Relaxed structures from a DFT study of these cases:
- a Ge dangling bond (backed by three Ge) with added H near the interface of nitrided GeO2 on Ge(001)
- a Ge dangling bond (backed by three Ge) near the interface of nitrided GeO2 on Ge(001)

They can include metastable forms and reference structures, such as a clean host or a free molecule. Learned potentials proposed many of the starting structures, and made any amorphous part.

A periodic cell (Ge125H5N8O56, charge -1), relaxed in r2SCAN:
194
Lattice="11.3532 0 0 0 11.3532 0 0.4159 -0.037 28.0251" pbc="T T T"
O 5.508 0.04 0.156
O 5.666 5.467 0.167
O 0.143 6.192 0.204
Ge 6.947 6.558 0.794
Ge 4.511 10.045 0.785
Ge 1.181 0.948 0.855
Ge 10.647 10.604 0.937
Ge 4.471 4.406 0.979
Ge 1.511 7.073 1.02
Ge 9.559 3.572 1.054
Ge 7.711 1.927 1.202
Ge 5.888 8.454 2.073
Ge 0.167 2.738 2.221
Ge 8.622 5.53 2.243
Ge 0.168 8.699 2.227
Ge 2.937 11.273 2.237
Ge 8.801 0.064 2.32
Ge 5.807 2.854 2.359
Ge 2.955 5.669 2.382
Ge 10.069 7.117 3.519
Ge 4.366 1.361 3.636
Ge 7.313 9.875 3.552
Ge 1.543 4.181 3.677
Ge 4.44 7.15 3.663
Ge 10.148 1.434 3.819
Ge 7.215 4.264 3.809
Ge 1.603 9.915 3.784
Ge 0.124 5.692 4.994
Ge 8.681 8.474 5.041
Ge 5.843 11.29 4.987
Ge 2.978 2.78 5.098
Ge 5.817 5.728 5.146
Ge 3.035 8.498 5.148
Ge 0.192 -0.007 5.191
Ge 8.677 2.841 5.174
Ge 7.234 1.339 6.468
Ge 4.397 4.236 6.506
Ge 10.116 4.311 6.501
Ge 1.581 7.033 6.486
Ge 7.267 7.122 6.543
Ge 4.463 9.929 6.521
Ge 10.116 9.86 6.512
Ge 1.617 1.39 6.59
Ge 5.839 2.799 7.892
Ge 0.218 2.898 7.907
Ge 2.991 5.644 7.947
Ge 8.688 5.688 7.934
Ge 0.205 8.469 7.925
Ge 8.638 11.254 7.881
Ge 5.842 8.514 7.971
Ge 3.029 11.301 7.963
H 8.75 2.713 8.101
Ge 9.726 1.767 9.035
Ge 4.42 1.409 9.34
Ge 7.224 4.274 9.308
Ge 1.599 4.239 9.401
Ge 4.389 7.095 9.383
Ge 10.107 7.099 9.351
Ge 1.572 9.912 9.391
Ge 7.274 9.911 9.386
Ge 11.4 0.08 10.572
Ge 5.847 0.008 10.752
Ge 3.001 2.778 10.793
Ge 8.572 2.953 10.842
Ge 0.166 5.687 10.77
Ge 5.825 5.667 10.756
Ge 2.989 8.504 10.825
Ge 8.711 8.511 10.791
Ge 1.572 1.26 12.111
Ge 10.192 9.934 12.134
Ge 7.185 1.465 12.194
Ge 4.431 4.209 12.18
Ge 10.074 4.331 12.206
Ge 7.283 7.076 12.177
Ge 4.482 9.929 12.207
Ge 1.569 7.054 12.252
Ge 8.69 0.035 13.429
Ge 11.49 2.762 13.406
Ge 3.029 5.584 13.604
Ge 5.906 8.485 13.617
Ge 3.071 11.333 13.636
Ge 5.758 2.804 13.713
Ge 8.695 5.769 13.701
Ge 11.465 8.459 13.674
Ge 10.045 1.45 14.857
Ge 1.515 4.082 14.858
Ge 7.359 10.025 14.913
Ge 7.28 4.239 15
Ge 4.46 7.04 14.998
Ge 1.64 9.875 14.984
Ge 4.375 1.362 15.246
Ge 10.003 7.207 15.302
Ge 11.563 0.081 16.148
Ge 0.337 5.676 16.25
Ge 8.73 2.863 16.344
Ge 2.749 8.12 16.345
Ge 6.02 5.784 16.409
Ge 2.525 2.542 16.506
Ge 9.055 9.262 16.515
Ge 5.978 11.278 16.494
O 1.696 6.736 16.596
O 7.231 7.016 16.919
N 1.22 1.324 17.191
H 9.66 3.706 17.21
N 10.457 10.319 17.196
O 4.95 10.207 17.49
Ge 7.248 1.587 17.779
O 11.534 4.756 17.801
N 2.965 3.617 18.006
O 5.405 5.245 17.987
O 5.711 2.449 18.11
O 3.176 8.229 18.056
N 8.072 9.393 18.119
Ge 7.317 7.781 18.509
Ge 4.699 3.772 18.608
Ge 4.541 9.035 18.723
Ge 1.539 0.653 18.841
Ge 11.104 9.623 18.785
O 1.382 10.253 18.832
Ge 1.564 4.453 18.854
O 11.213 7.879 18.864
O 5.731 7.859 19.196
O 3.192 0.975 19.292
N 8.208 1.129 19.335
O 8.375 6.866 19.518
Ge 8.434 10.62 19.495
O 1.898 5.997 19.602
O 8.536 4.031 19.819
O 0.392 0.974 20.119
O 10.035 10.175 20.074
Ge 0.493 6.878 20.163
O 1.017 3.595 20.271
O 4.127 9.713 20.27
O 4.796 3.798 20.363
Ge 3.898 0.026 20.588
Ge 8.452 2.452 20.639
Ge 8.866 5.592 20.569
O 7.207 10.112 20.619
O 10.579 5.844 20.824
O 5.393 0.871 20.852
Ge 11.632 2.336 21.19
Ge 5.385 2.53 21.425
O 1.136 7.875 21.434
O 9.929 2.419 21.61
O 7.098 2.686 21.779
O 2.866 0.106 21.982
O 8 5.682 22.099
Ge 7.298 9.992 22.354
O 8.217 8.501 22.558
O 1.212 2.248 22.688
O 4.204 2.577 22.746
Ge 2.79 1.536 22.989
O 5.71 7.336 22.96
H 5.919 10.037 22.963
O 8.343 11.279 22.979
Ge 7.441 7.033 23.056
Ge 1.506 7.439 23.076
O 1.641 5.661 23.252
O 3.058 8.122 23.522
O 11.534 8.263 23.894
Ge 4.481 7.344 24.2
O 2.988 0.874 24.587
O 4.189 5.653 24.577
Ge 8.599 0.027 24.712
Ge 2.521 5.139 24.714
O 7.723 6.845 24.749
O 9.409 1.534 25.097
O 2.613 3.465 25.219
Ge 11.079 9.356 25.178
O 9.402 9.88 25.182
O 0.476 10.949 25.171
H 7.138 4.07 25.305
O 6.965 -0.032 25.41
N 8.106 4.181 25.582
O 10.346 5.861 25.672
O 4.918 8.204 25.667
Ge 2.049 0.018 25.792
O 1.79 6.263 25.825
Ge 8.602 5.879 25.888
O 2.628 9.77 26.146
O 5.046 1.935 26.159
Ge 8.902 2.732 26.306
Ge 3.431 2.562 26.548
Ge 11.614 6.632 26.568
O 11.345 8.373 26.615
Ge 6.36 0.924 26.761
Ge 3.892 8.851 26.956
N 2.248 1.247 27.128
O 10.227 3.373 27.28
N 7.77 1.836 27.408
O 8.343 6.797 27.365
H 10.474 10.322 27.583
O 3.698 3.739 27.818
O 3.11 7.531 27.817

A periodic cell (Ge125H5N8O56, charge -1), relaxed in r2SCAN:
194
Lattice="11.3532 0 0 0 11.3532 0 0.4159 -0.037 28.0251" pbc="T T T"
O 5.511 0.035 0.14
O 5.666 5.47 0.175
O 0.14 6.191 0.201
Ge 6.952 6.561 0.795
Ge 4.519 10.046 0.784
Ge 1.191 0.94 0.861
Ge 9.563 3.565 1.045
Ge 4.472 4.406 0.984
Ge 1.51 7.072 1.019
Ge 10.654 10.592 0.951
Ge 7.717 1.922 1.193
Ge 5.897 8.457 2.072
Ge 0.169 2.73 2.217
Ge 8.64 5.536 2.228
Ge 0.176 8.685 2.246
Ge 2.947 11.267 2.244
Ge 8.804 0.064 2.321
Ge 5.815 2.85 2.354
Ge 2.951 5.67 2.384
Ge 10.07 7.104 3.547
Ge 4.38 1.357 3.64
Ge 7.347 9.846 3.555
Ge 1.547 4.167 3.674
Ge 4.446 7.15 3.657
Ge 10.176 1.408 3.821
Ge 7.224 4.277 3.787
Ge 1.605 9.918 3.793
Ge 0.135 5.664 5.018
Ge 5.865 11.268 4.971
Ge 2.984 2.78 5.1
Ge 8.695 2.848 5.129
Ge 5.82 5.726 5.135
Ge 3.042 8.497 5.14
Ge 8.751 8.518 5.078
Ge 0.151 11.281 5.224
Ge 7.205 1.407 6.402
Ge 4.382 4.26 6.505
Ge 10.098 4.283 6.528
Ge 1.575 7.049 6.486
Ge 7.287 7.129 6.498
Ge 4.469 9.93 6.517
Ge 1.588 1.385 6.553
Ge 9.955 10.022 6.67
Ge 0.147 8.508 7.844
Ge 5.826 2.817 7.873
Ge 0.19 2.854 7.936
Ge 2.98 5.659 7.933
Ge 8.684 5.705 7.926
Ge 5.856 8.493 7.945
Ge 3.031 11.331 7.937
Ge 8.344 0.324 8.251
H 7.375 1.317 9.16
Ge 4.444 1.392 9.334
Ge 7.258 4.248 9.287
Ge 10.149 7.092 9.325
Ge 1.618 9.847 9.31
Ge 10.167 1.463 9.417
Ge 1.596 4.241 9.379
Ge 4.418 7.07 9.369
Ge 7.238 9.861 9.414
Ge 0.225 11.28 10.722
Ge 3.023 2.79 10.755
Ge 8.662 2.903 10.765
Ge 5.865 5.637 10.754
Ge 0.179 5.682 10.764
Ge 3.013 8.488 10.819
Ge 8.719 8.47 10.756
Ge 5.829 11.328 10.772
Ge 7.195 1.476 12.14
Ge 1.623 1.331 12.159
Ge 4.44 4.206 12.173
Ge 10.058 4.346 12.185
Ge 1.575 7.056 12.239
Ge 7.29 7.074 12.179
Ge 4.46 9.932 12.227
Ge 10.128 9.9 12.162
Ge 8.669 0.061 13.429
Ge 11.47 2.793 13.41
Ge 3.037 5.589 13.594
Ge 5.899 8.484 13.613
Ge 5.778 2.802 13.693
Ge 8.697 5.772 13.702
Ge 11.473 8.459 13.672
Ge 3.066 11.328 13.664
Ge 10.046 1.455 14.857
Ge 1.522 4.091 14.853
Ge 7.353 10.027 14.907
Ge 7.28 4.243 14.997
Ge 4.465 7.038 14.999
Ge 1.627 9.881 14.999
Ge 4.384 1.375 15.243
Ge 9.997 7.215 15.3
Ge 11.555 0.088 16.157
Ge 0.34 5.686 16.241
Ge 8.726 2.865 16.343
Ge 2.755 8.125 16.342
Ge 6.022 5.783 16.41
Ge 2.526 2.548 16.505
Ge 9.049 9.272 16.516
Ge 5.976 11.279 16.493
O 1.697 6.746 16.589
O 7.23 7.019 16.916
N 1.217 1.333 17.191
H 9.656 3.705 17.21
N 10.443 10.333 17.203
O 4.946 10.203 17.478
Ge 7.242 1.591 17.777
O 11.532 4.763 17.786
N 2.963 3.626 18.002
O 5.407 5.248 17.99
O 5.703 2.453 18.096
O 3.172 8.235 18.054
N 8.064 9.397 18.118
Ge 7.313 7.783 18.507
Ge 4.695 3.776 18.608
Ge 4.538 9.039 18.723
Ge 1.537 0.658 18.841
Ge 1.558 4.459 18.847
Ge 11.097 9.63 18.789
O 1.376 10.258 18.822
O 11.208 7.886 18.864
O 5.726 7.861 19.192
O 3.194 0.976 19.284
N 8.201 1.132 19.332
O 8.373 6.867 19.512
Ge 8.426 10.623 19.495
O 1.89 6.001 19.597
O 8.532 4.033 19.815
O 0.396 0.969 20.124
O 10.027 10.179 20.077
Ge 0.487 6.883 20.164
O 0.999 3.594 20.253
O 4.125 9.719 20.267
O 4.795 3.8 20.362
Ge 3.896 0.033 20.587
Ge 8.448 2.455 20.637
Ge 8.861 5.595 20.566
O 7.197 10.114 20.616
O 5.391 0.878 20.848
O 10.574 5.846 20.821
Ge 11.629 2.338 21.187
Ge 5.382 2.535 21.427
O 1.134 7.877 21.434
O 9.925 2.42 21.605
O 7.096 2.69 21.779
O 2.861 0.115 21.976
O 7.991 5.682 22.093
Ge 7.295 9.992 22.351
O 8.211 8.499 22.545
O 1.211 2.26 22.683
O 4.201 2.582 22.746
Ge 2.786 1.542 22.991
O 5.704 7.337 22.957
H 5.918 10.037 22.965
O 8.344 11.279 22.968
Ge 7.435 7.034 23.053
Ge 1.502 7.441 23.078
O 1.639 5.662 23.248
O 3.055 8.124 23.519
O 11.531 8.27 23.89
Ge 4.477 7.346 24.2
O 2.984 0.873 24.584
O 4.184 5.654 24.575
Ge 8.599 0.033 24.702
Ge 2.517 5.139 24.713
O 7.722 6.848 24.743
O 9.406 1.543 25.08
O 2.61 3.465 25.219
Ge 11.076 9.36 25.178
O 9.4 9.886 25.174
O 0.475 10.951 25.174
H 7.125 4.073 25.33
O 6.961 -0.023 25.391
N 8.099 4.184 25.585
O 10.34 5.861 25.671
O 4.915 8.206 25.666
Ge 2.049 0.018 25.795
O 1.782 6.267 25.817
Ge 8.596 5.883 25.888
O 2.629 9.769 26.143
O 5.045 1.94 26.154
Ge 8.903 2.733 26.299
Ge 3.431 2.565 26.55
Ge 11.609 6.633 26.567
O 11.338 8.374 26.611
Ge 6.36 0.925 26.75
Ge 3.891 8.85 26.959
N 2.252 1.246 27.13
O 10.234 3.366 27.27
N 7.774 1.83 27.398
O 8.331 6.81 27.356
H 10.487 10.31 27.595
O 3.7 3.743 27.818
O 3.104 7.527 27.809

A periodic cell (Ge125H5N8O56, charge -1), relaxed in r2SCAN:
194
Lattice="11.3532 0 0 0 11.3532 0 0.4159 -0.037 28.0251" pbc="T T T"
O 5.489 0.061 0.129
O 5.677 5.425 0.162
O 0.139 6.198 0.196
Ge 6.941 6.539 0.783
Ge 4.508 10.063 0.775
Ge 1.2 0.955 0.855
Ge 10.668 10.609 0.944
Ge 9.538 3.576 1.037
Ge 4.463 4.395 0.985
Ge 1.511 7.077 1.013
Ge 7.7 1.927 1.186
Ge 5.886 8.444 2.021
Ge 0.149 2.75 2.177
Ge 8.62 5.533 2.249
Ge 0.176 8.695 2.238
Ge 8.805 0.064 2.3
Ge 2.963 11.295 2.253
Ge 5.798 2.84 2.365
Ge 2.945 5.675 2.378
Ge 10.075 7.111 3.545
Ge 7.322 9.837 3.494
Ge 1.505 4.175 3.64
Ge 4.444 7.17 3.633
Ge 4.387 1.362 3.696
Ge 10.159 1.442 3.793
Ge 7.208 4.266 3.805
Ge 1.617 9.923 3.778
Ge 0.132 5.673 5.01
Ge 8.682 8.489 5.03
Ge 5.907 11.25 4.978
Ge 2.948 2.816 5.083
Ge 5.813 5.752 5.121
Ge 3.05 8.508 5.141
Ge 0.198 0.004 5.176
Ge 8.686 2.843 5.154
Ge 7.313 1.315 6.46
Ge 4.376 4.294 6.469
Ge 10.097 4.294 6.526
Ge 1.592 7.046 6.487
Ge 7.266 7.136 6.527
Ge 10.112 9.893 6.51
Ge 4.458 9.953 6.525
Ge 1.603 1.406 6.586
Ge 5.139 2.098 7.155
Ge 0.163 2.858 7.949
Ge 8.695 5.722 7.926
Ge 0.166 8.453 7.895
Ge 8.714 11.323 7.935
Ge 2.999 5.668 7.95
Ge 5.849 8.531 7.962
Ge 2.99 11.292 7.984
H 6.412 3.46 8.583
Ge 10.115 7.1 9.35
Ge 1.571 9.844 9.346
Ge 4.41 1.378 9.358
Ge 10.095 1.432 9.382
Ge 1.592 4.248 9.379
Ge 7.333 4.368 9.416
Ge 4.423 7.094 9.389
Ge 7.286 9.941 9.367
Ge 0.181 11.299 10.738
Ge 5.854 0.005 10.76
Ge 3.021 2.807 10.767
Ge 8.673 2.898 10.792
Ge 0.181 5.693 10.771
Ge 5.862 5.697 10.818
Ge 2.999 8.493 10.835
Ge 8.698 8.514 10.77
Ge 1.621 1.339 12.159
Ge 7.197 1.487 12.163
Ge 4.439 4.221 12.188
Ge 10.089 4.332 12.196
Ge 7.293 7.114 12.216
Ge 4.489 9.932 12.213
Ge 10.124 9.909 12.19
Ge 1.577 7.057 12.262
Ge 11.483 2.787 13.436
Ge 8.666 0.069 13.451
Ge 3.083 -0.018 13.646
Ge 3.037 5.592 13.615
Ge 5.899 8.501 13.646
Ge 5.772 2.814 13.705
Ge 8.701 5.768 13.7
Ge 11.477 8.464 13.689
Ge 10.045 1.461 14.878
Ge 1.528 4.095 14.875
Ge 7.349 10.044 14.931
Ge 7.282 4.249 15.007
Ge 4.463 7.044 15.018
Ge 1.644 9.89 14.997
Ge 4.383 1.376 15.249
Ge 9.998 7.212 15.305
Ge 11.562 0.09 16.161
Ge 0.339 5.691 16.253
Ge 8.724 2.872 16.359
Ge 6.021 5.787 16.421
Ge 2.756 8.132 16.358
Ge 2.528 2.549 16.518
Ge 9.051 9.273 16.52
Ge 5.973 11.289 16.511
O 1.686 6.761 16.604
O 7.233 7.02 16.923
N 1.219 1.333 17.201
H 9.652 3.713 17.226
N 10.455 10.323 17.202
O 4.945 10.203 17.489
Ge 7.24 1.598 17.792
O 11.53 4.767 17.798
N 2.964 3.629 18.013
O 5.411 5.253 18.002
O 5.7 2.459 18.108
O 3.175 8.236 18.07
N 8.07 9.399 18.124
Ge 7.318 7.785 18.515
Ge 4.696 3.783 18.62
Ge 4.543 9.041 18.736
Ge 11.101 9.628 18.793
O 1.379 10.256 18.83
Ge 1.539 0.656 18.85
Ge 1.558 4.461 18.856
O 11.207 7.883 18.869
O 5.732 7.862 19.201
O 3.198 0.973 19.284
N 8.204 1.136 19.342
O 8.379 6.867 19.516
Ge 8.429 10.626 19.502
O 1.892 6.002 19.606
O 8.535 4.034 19.825
O 0.399 0.968 20.134
O 10.03 10.183 20.079
Ge 0.489 6.885 20.17
O 0.996 3.593 20.258
O 4.133 9.722 20.28
O 4.797 3.808 20.373
Ge 3.9 0.037 20.592
Ge 8.449 2.457 20.649
Ge 8.864 5.597 20.575
O 7.196 10.117 20.616
O 10.577 5.849 20.83
O 5.393 0.884 20.854
Ge 11.628 2.338 21.195
Ge 5.384 2.54 21.437
O 1.136 7.886 21.433
O 9.926 2.419 21.616
O 7.097 2.695 21.789
O 2.857 0.124 21.974
O 7.993 5.686 22.1
Ge 7.292 9.996 22.352
O 8.211 8.504 22.542
O 1.21 2.266 22.689
O 4.201 2.587 22.752
Ge 2.785 1.548 22.992
O 5.707 7.34 22.96
H 5.915 10.039 22.965
O 8.341 11.283 22.966
Ge 7.437 7.04 23.057
Ge 1.504 7.448 23.078
O 1.64 5.67 23.243
O 3.058 8.13 23.514
O 11.532 8.277 23.886
Ge 4.477 7.351 24.201
O 2.983 0.872 24.58
O 4.184 5.659 24.573
Ge 8.596 0.033 24.701
Ge 2.516 5.144 24.708
O 7.73 6.863 24.748
O 9.407 1.538 25.085
O 2.605 3.47 25.213
Ge 11.073 9.364 25.175
O 9.395 9.884 25.17
O 0.468 10.958 25.169
H 7.135 4.078 25.263
O 6.959 -0.021 25.39
N 8.105 4.183 25.536
O 10.348 5.867 25.652
O 4.915 8.212 25.666
Ge 2.044 0.019 25.789
O 1.785 6.275 25.813
Ge 8.605 5.875 25.873
O 5.044 1.954 26.126
O 2.619 9.767 26.123
Ge 8.89 2.741 26.286
Ge 3.43 2.567 26.539
Ge 11.609 6.637 26.562
O 11.334 8.377 26.608
Ge 6.35 0.939 26.737
Ge 3.883 8.863 26.952
N 2.259 1.246 27.122
O 10.204 3.398 27.26
N 7.756 1.851 27.39
O 8.351 6.769 27.362
H 10.511 10.325 27.584
O 3.694 3.735 27.817
O 3.099 7.539 27.802

A periodic cell (Ge125H5N8O56, net moment 1 μB), relaxed in r2SCAN:
194
Lattice="11.3532 0 0 0 11.3532 0 0.4159 -0.037 28.0251" pbc="T T T"
O 5.505 0.056 0.156
O 5.666 5.471 0.175
O 0.132 6.205 0.203
Ge 6.947 6.571 0.781
Ge 4.514 10.056 0.776
Ge 1.197 0.954 0.853
Ge 10.66 10.601 0.938
Ge 9.556 3.576 1.043
Ge 4.463 4.41 0.972
Ge 1.508 7.073 1.012
Ge 7.708 1.931 1.19
Ge 5.886 8.469 2.07
Ge 0.169 2.746 2.202
Ge 8.628 5.544 2.225
Ge 0.176 8.694 2.232
Ge 2.957 11.28 2.248
Ge 8.801 0.064 2.301
Ge 5.799 2.853 2.346
Ge 2.951 5.675 2.378
Ge 10.077 7.107 3.531
Ge 7.321 9.885 3.554
Ge 4.392 1.366 3.667
Ge 1.54 4.181 3.667
Ge 4.439 7.159 3.653
Ge 10.16 1.425 3.79
Ge 7.197 4.287 3.772
Ge 1.611 9.919 3.778
Ge 0.142 5.685 5.017
Ge 8.676 8.469 5.034
Ge 5.899 11.316 5.036
Ge 2.96 2.779 5.093
Ge 8.7 2.882 5.091
Ge 5.807 5.733 5.136
Ge 3.048 8.514 5.141
Ge 0.19 11.343 5.18
Ge 4.354 4.26 6.484
Ge 10.098 4.3 6.503
Ge 1.591 7.053 6.485
Ge 7.255 7.123 6.532
Ge 4.473 9.946 6.527
Ge 10.107 9.861 6.497
Ge 1.581 1.406 6.587
Ge 7.386 1.514 6.644
H 8.331 2.407 7.709
Ge 0.131 2.842 7.948
Ge 5.748 2.847 7.919
Ge 2.967 5.645 7.948
Ge 8.666 5.684 7.923
Ge 0.174 8.457 7.909
Ge 3.015 11.321 7.945
Ge 5.831 8.506 7.97
Ge 8.712 11.244 7.967
Ge 7.215 4.26 9.302
Ge 10.098 7.08 9.347
Ge 1.603 9.866 9.342
Ge 4.395 1.392 9.357
Ge 10.086 1.386 9.382
Ge 1.56 4.228 9.381
Ge 4.401 7.065 9.385
Ge 7.255 9.9 9.39
Ge 8.621 2.868 10.739
Ge 0.193 11.289 10.746
Ge 5.836 -0.001 10.759
Ge 2.99 2.796 10.78
Ge 5.847 5.648 10.784
Ge 0.159 5.679 10.771
Ge 2.996 8.481 10.83
Ge 8.69 8.486 10.779
Ge 1.608 1.323 12.177
Ge 7.182 1.474 12.163
Ge 4.421 4.208 12.188
Ge 10.043 4.311 12.163
Ge 7.274 7.075 12.2
Ge 4.47 9.923 12.211
Ge 10.123 9.889 12.184
Ge 1.556 7.05 12.254
Ge 8.661 0.052 13.439
Ge 11.453 2.78 13.42
Ge 3.018 5.587 13.609
Ge 5.892 8.486 13.628
Ge 5.756 2.802 13.706
Ge 8.685 5.747 13.694
Ge 11.464 8.449 13.693
Ge 3.074 11.323 13.658
Ge 10.031 1.448 14.869
Ge 1.5 4.089 14.861
Ge 7.34 10.031 14.919
Ge 7.268 4.235 15.007
Ge 4.449 7.04 15.004
Ge 1.631 9.877 14.999
Ge 4.373 1.367 15.256
Ge 9.981 7.2 15.304
Ge 11.552 0.082 16.158
Ge 0.325 5.683 16.254
Ge 8.713 2.856 16.353
Ge 6.009 5.785 16.412
Ge 2.747 8.123 16.358
Ge 2.509 2.545 16.511
Ge 9.039 9.267 16.518
Ge 5.963 11.272 16.511
O 1.687 6.742 16.578
O 7.209 7.029 16.908
N 1.206 1.328 17.195
H 9.648 3.697 17.214
N 10.445 10.314 17.193
O 4.933 10.168 17.462
Ge 7.229 1.586 17.792
O 11.52 4.758 17.794
N 2.95 3.622 18.003
O 5.387 5.254 17.986
O 5.692 2.463 18.072
O 3.165 8.217 18.068
N 8.057 9.395 18.118
Ge 7.306 7.779 18.508
Ge 4.684 3.777 18.607
Ge 4.532 9.027 18.733
Ge 1.533 0.651 18.846
Ge 11.095 9.621 18.786
O 1.372 10.251 18.81
Ge 1.546 4.453 18.855
O 11.207 7.878 18.86
O 5.725 7.855 19.205
O 3.193 0.966 19.275
N 8.195 1.13 19.338
O 8.38 6.848 19.483
Ge 8.422 10.62 19.499
O 1.883 5.994 19.599
O 8.535 4.026 19.818
O 0.399 0.957 20.134
O 10.024 10.176 20.071
Ge 0.483 6.88 20.167
O 0.987 3.585 20.256
O 4.124 9.72 20.271
O 4.794 3.799 20.358
Ge 3.896 0.035 20.587
Ge 8.446 2.453 20.646
Ge 8.858 5.592 20.563
O 7.191 10.113 20.617
O 5.39 0.884 20.839
O 10.569 5.849 20.828
Ge 11.624 2.328 21.196
Ge 5.381 2.537 21.429
O 1.134 7.881 21.43
O 9.922 2.406 21.614
O 7.093 2.692 21.785
O 2.864 0.118 21.977
O 7.978 5.688 22.082
Ge 7.287 9.995 22.353
O 8.209 8.505 22.546
O 1.21 2.258 22.689
O 4.202 2.585 22.748
Ge 2.787 1.545 22.991
Ge 7.43 7.039 23.046
O 5.699 7.346 22.954
H 5.909 10.041 22.965
O 8.334 11.283 22.973
Ge 1.5 7.448 23.074
O 1.633 5.671 23.255
O 3.049 8.133 23.526
O 11.526 8.269 23.891
Ge 4.474 7.352 24.196
O 2.987 0.879 24.588
O 4.184 5.662 24.577
Ge 8.593 0.033 24.705
Ge 2.516 5.148 24.714
O 7.716 6.851 24.738
O 9.404 1.54 25.089
O 2.609 3.472 25.216
Ge 11.073 9.363 25.173
O 9.397 9.888 25.181
O 0.472 10.955 25.17
H 7.138 4.074 25.282
O 6.959 -0.026 25.406
N 8.1 4.188 25.576
O 10.341 5.864 25.667
O 4.914 8.212 25.665
Ge 2.045 0.021 25.79
O 1.79 6.265 25.837
Ge 8.597 5.886 25.874
O 5.045 1.949 26.158
O 2.618 9.773 26.156
Ge 8.899 2.739 26.294
Ge 3.428 2.57 26.54
Ge 11.607 6.639 26.562
O 11.338 8.38 26.611
Ge 6.356 0.933 26.753
Ge 3.889 8.856 26.951
N 2.252 1.25 27.128
O 10.223 3.379 27.274
N 7.768 1.844 27.401
O 8.337 6.805 27.352
H 10.493 10.318 27.583
O 3.689 3.745 27.818
O 3.12 7.537 27.828
